Relaxed structures: Fm-3m AgBr(110) on C2221 BaNb2O6(021)

4 cells of AgBr(110) on 1 of BaNb2O6(021), with [1-10] along [100]; the film is strained by +4.3% and −4.5% in the plane and +0.8% along its normal. The learned potential PET-MAD placed the film on the substrate, for up to three pairs of terminations. DFT then relaxed up to 6 Å on each side of the interface, with the rest of the substrate held and the rest of the film rigid, and the same atoms of each slab alone.

The interface (44 Ag, 16 Ba, 44 Br, 32 Nb and 96 O atoms), relaxed in r2SCAN+rVV10:
232
Lattice="7.7481 0 0 -3.8741 11.9725 0 0 0 57.6" pbc="T T F"
O 5.537 0.828 6.91
O -2.101 6.919 7.123
O 2.097 7.098 7.218
Ba 3.909 8.933 7.354
Ba 3.977 2.82 7.854
O -3.701 11.83 8.1
Nb 6.024 0.117 8.458
O 1.816 10.146 8.513
O 3.718 0.358 8.724
O -1.725 10.056 8.653
Nb -1.945 6.274 8.764
Nb 1.875 6.394 8.835
O -0.006 6.034 8.861
Nb 1.922 0.054 9.039
O 5.492 4.417 9.125
O 2.305 4.535 9.228
O 3.922 6.634 9.186
O 1.598 1.937 9.335
O 6.097 1.84 9.411
O 3.921 9.239 10.085
O 1.68 7.598 10.332
O -1.617 7.484 10.368
Nb -1.954 9.358 10.44
Nb 1.857 9.671 10.452
O 3.867 2.821 10.685
Nb 6.012 3.237 10.703
Nb 2.042 3.261 10.721
O 2.165 11.517 10.677
O 0.015 3.798 10.765
O -2.111 11.516 10.802
O 0.011 9.773 10.853
Ba 3.848 6.767 11.88
O 5.56 4.559 12.24
Ba 3.932 0.357 12.342
O 1.715 2.061 12.263
O 6.068 2.053 12.271
O 2.195 4.577 12.279
Ba 0.003 6.324 12.339
O -2.389 9.375 12.325
O 2.424 9.407 12.332
Ba 0 0.072 12.847
O -0.004 8.934 13.724
O 3.878 2.875 13.847
Nb 2.086 3.34 13.85
Nb 5.936 3.406 13.825
O 2.186 7.163 13.834
O -0.008 3.86 13.854
O -2.19 7.15 13.86
Nb 1.788 9.159 14.131
Nb -2.062 9.168 14.202
O -1.646 11.094 14.439
O 1.646 11.099 14.442
O 3.882 9.411 14.586
O 1.457 1.831 14.923
O 6.247 1.831 14.923
O 0.008 6.224 15.26
O 2.228 4.54 15.406
O 5.52 4.535 15.403
Nb 1.812 6.466 15.644
Nb -2.085 6.476 15.714
Nb 2.085 0.322 15.996
Nb 5.936 0.256 16.021
O 3.879 0.787 15.998
O -1.688 8.472 16.012
O 1.685 8.485 15.986
O 3.866 11.775 15.992
O 3.87 6.7 16.122
Ba 0 3.59 16.999
Ba 3.874 9.266 17.52
O -1.685 10.987 17.474
O 1.688 10.97 17.497
O 1.688 1.537 17.607
O 6.064 1.52 17.631
Ba 3.874 3.241 17.585
O -1.457 6.254 17.552
O 1.501 6.254 17.552
Ba 0 8.918 18.106
O 3.87 5.807 18.983
Nb 5.96 0.213 19.109
Nb 2.062 0.279 19.084
O 3.866 0.733 19.113
O 1.685 4.023 19.119
O 6.06 4.036 19.093
O 3.878 11.72 19.107
Nb 5.663 6.032 19.39
Nb 1.812 6.041 19.461
O -2.228 7.973 19.702
O 2.228 7.968 19.699
O 0.008 6.284 19.845
O -1.502 10.677 20.182
O 1.457 10.677 20.182
O 3.882 3.097 20.519
O 1.646 1.408 20.663
O 6.102 1.413 20.665
Nb 5.686 3.339 20.903
Nb 1.788 3.349 20.974
O 5.558 5.358 21.245
O 2.186 5.345 21.271
O -0.008 8.648 21.251
Nb -1.812 9.101 21.28
Nb 2.085 9.168 21.255
O 3.878 9.633 21.258
O -0.004 3.573 21.381
Ba 3.874 0.463 22.258
Ba -0.011 6.192 22.746
Ba -0.033 0.16 22.789
O 2.43 3.113 22.789
O 5.366 3.149 22.782
O -2.175 7.905 22.831
O 2.202 7.935 22.807
O 1.696 10.458 22.827
O -1.69 10.425 22.864
Ba 3.9 5.739 23.265
O -0.025 2.753 24.217
O 2.105 0.962 24.316
O 0.028 8.666 24.35
O 5.593 0.978 24.429
Nb -1.745 9.186 24.411
Nb 2.027 9.303 24.38
O 3.865 9.656 24.413
Nb 1.746 3.1 24.613
Nb 5.667 2.846 24.709
O 1.617 5.021 24.761
O 6.095 4.901 24.857
O 3.855 3.238 25.024
O 1.657 10.636 25.689
O -2.326 7.897 25.794
O -1.603 10.547 25.779
O 2.271 7.994 25.929
Nb 1.958 0.474 26.095
O 3.825 5.789 26.055
Nb -1.877 6.094 26.328
O 0.149 0.151 26.357
O 1.732 2.448 26.415
Nb 1.936 6.183 26.369
O -0.006 6.457 26.369
Nb 5.652 0.385 26.618
O 5.963 2.327 26.602
O 3.752 0.643 26.95
Ba 3.837 9.594 27.367
Ba 3.809 3.455 27.86
O 5.66 5.416 28
O 2.04 5.509 28.047
O 2.228 11.638 28.199
Br -1.753 8.741 29.723
Br 1.807 1.871 29.898
Br 1.98 8.616 30.003
Ag -1.453 5.432 30.053
Ag 1.389 5.87 30.077
Ag -1.654 11.304 30.063
Br 5.796 2.485 30.279
Ag 1.574 11.569 30.277
Br 3.834 5.513 31.742
Ag 3.982 8.401 31.909
Ag 3.718 2.571 32.007
Ag 0.014 8.45 32.028
Ag 0.048 2.227 32.127
Br 3.867 11.303 32.102
Br -0.018 5.415 32.23
Br -0.01 11.405 32.351
Br 1.95 2.537 34.099
Ag 5.615 5.382 34.084
Ag 2.086 5.499 34.102
Br -1.959 8.325 34.059
Br 1.937 8.373 34.138
Br 5.798 2.497 34.182
Ag -2.032 11.362 34.203
Ag 2.007 11.424 34.194
Ag -0.013 2.447 36.199
Ag 3.861 2.447 36.199
Br -0.013 5.441 36.199
Br 3.861 5.441 36.199
Ag -0.013 8.434 36.199
Ag 3.862 8.434 36.199
Br -0.013 11.427 36.199
Br 3.861 11.427 36.199
Br 1.924 2.447 38.243
Br 5.798 2.447 38.243
Ag 1.924 5.441 38.243
Ag 5.798 5.441 38.243
Br -1.95 8.434 38.243
Br 1.924 8.434 38.243
Ag -1.95 11.427 38.243
Ag 1.924 11.427 38.243
Ag -0.013 2.447 40.288
Ag 3.861 2.447 40.288
Br -0.013 5.441 40.288
Br 3.861 5.441 40.288
Ag -0.013 8.434 40.288
Ag 3.862 8.434 40.288
Br -0.013 11.427 40.288
Br 3.861 11.427 40.288
Br 1.924 2.447 42.333
Br 5.798 2.447 42.333
Ag 1.924 5.441 42.333
Ag 5.798 5.441 42.333
Br -1.95 8.434 42.333
Br 1.924 8.434 42.333
Ag -1.95 11.427 42.333
Ag 1.924 11.427 42.333
Ag -0.013 2.447 44.377
Ag 3.861 2.447 44.377
Br -0.013 5.441 44.377
Br 3.861 5.441 44.377
Ag -0.013 8.434 44.377
Ag 3.862 8.434 44.377
Br -0.013 11.427 44.377
Br 3.861 11.427 44.377
Ag 1.921 5.448 46.395
Ag 5.795 5.448 46.395
Ag -1.954 11.434 46.395
Ag 1.921 11.434 46.395
Br 1.924 2.453 46.472
Br 5.798 2.453 46.472
Br -1.95 8.44 46.472
Br 1.924 8.44 46.472
Br -0.017 5.45 48.451
Br 3.857 5.45 48.451
Br -0.017 11.436 48.451
Br 3.857 11.436 48.451
Ag -0.007 2.458 48.66
Ag 3.867 2.458 48.66
Ag -0.007 8.444 48.66
Ag 3.867 8.444 48.66
Ag 1.92 5.457 50.36
Ag 5.794 5.457 50.36
Ag -1.955 11.443 50.36
Ag 1.92 11.443 50.36
Br 1.928 2.461 50.663
Br 5.802 2.461 50.663
Br -1.946 8.447 50.663
Br 1.928 8.447 50.663

The strained slab of Fm-3m AgBr(110) alone (44 Ag and 44 Br atoms), relaxed in r2SCAN+rVV10:
88
Lattice="7.7481 0 0 -3.8741 11.9725 0 0 0 34.56" pbc="T T F"
Br -1.969 8.634 6.644
Br 6.045 3.517 6.654
Br 1.877 1.798 6.829
Br 1.903 8.247 7.409
Ag -1.897 6.07 7.51
Ag -1.99 11.118 7.54
Ag 4.339 2.064 7.962
Ag 1.962 3.364 8.944
Ag 4.167 8.075 8.92
Ag -0.331 8.184 8.94
Ag -0.766 2.487 8.964
Br 3.899 5.301 9.405
Ag 1.979 9.903 9.442
Br 0.018 11.789 9.385
Br 3.862 11.826 9.435
Br 0.034 5.367 9.476
Br -1.952 8.58 11.113
Br 1.939 2.468 11.536
Br 5.817 2.603 11.472
Ag 1.963 5.445 11.487
Ag 5.8 5.531 11.482
Ag -1.94 11.53 11.45
Br 1.928 8.34 11.619
Ag 1.914 11.805 11.584
Ag -0.013 2.483 13.532
Ag 3.861 2.483 13.532
Br -0.013 5.476 13.532
Br 3.861 5.476 13.532
Ag -0.013 8.469 13.532
Ag 3.861 8.469 13.532
Br -0.013 11.462 13.532
Br 3.861 11.462 13.532
Br 1.924 2.483 15.577
Br 5.798 2.483 15.577
Ag 1.924 5.476 15.577
Ag 5.798 5.476 15.577
Br -1.95 8.469 15.577
Br 1.924 8.469 15.577
Ag -1.95 11.462 15.577
Ag 1.924 11.462 15.577
Ag -0.013 2.483 17.621
Ag 3.861 2.483 17.621
Br -0.013 5.476 17.621
Br 3.861 5.476 17.621
Ag -0.013 8.469 17.621
Ag 3.861 8.469 17.621
Br -0.013 11.462 17.621
Br 3.861 11.462 17.621
Br 1.924 2.483 19.666
Br 5.798 2.483 19.666
Ag 1.924 5.476 19.666
Ag 5.798 5.476 19.666
Br -1.95 8.469 19.666
Br 1.924 8.469 19.666
Ag -1.95 11.462 19.666
Ag 1.924 11.462 19.666
Ag -0.013 2.483 21.71
Ag 3.861 2.483 21.71
Br -0.013 5.476 21.71
Br 3.861 5.476 21.71
Ag -0.013 8.469 21.71
Ag 3.861 8.469 21.71
Br -0.013 11.462 21.71
Br 3.861 11.462 21.71
Ag 1.92 5.483 23.729
Ag 5.794 5.483 23.729
Ag -1.954 11.469 23.729
Ag 1.92 11.469 23.729
Br 1.923 2.488 23.805
Br 5.797 2.488 23.805
Br -1.951 8.475 23.805
Br 1.923 8.475 23.805
Br -0.017 5.485 25.785
Br 3.857 5.485 25.785
Br -0.017 11.472 25.785
Br 3.857 11.472 25.785
Ag -0.008 2.493 25.993
Ag 3.866 2.493 25.993
Ag -0.008 8.479 25.993
Ag 3.866 8.479 25.993
Ag 1.919 5.492 27.694
Ag 5.793 5.492 27.694
Ag -1.955 11.478 27.694
Ag 1.919 11.478 27.694
Br 1.928 2.496 27.996
Br 5.802 2.496 27.996
Br -1.946 8.482 27.996
Br 1.928 8.482 27.996
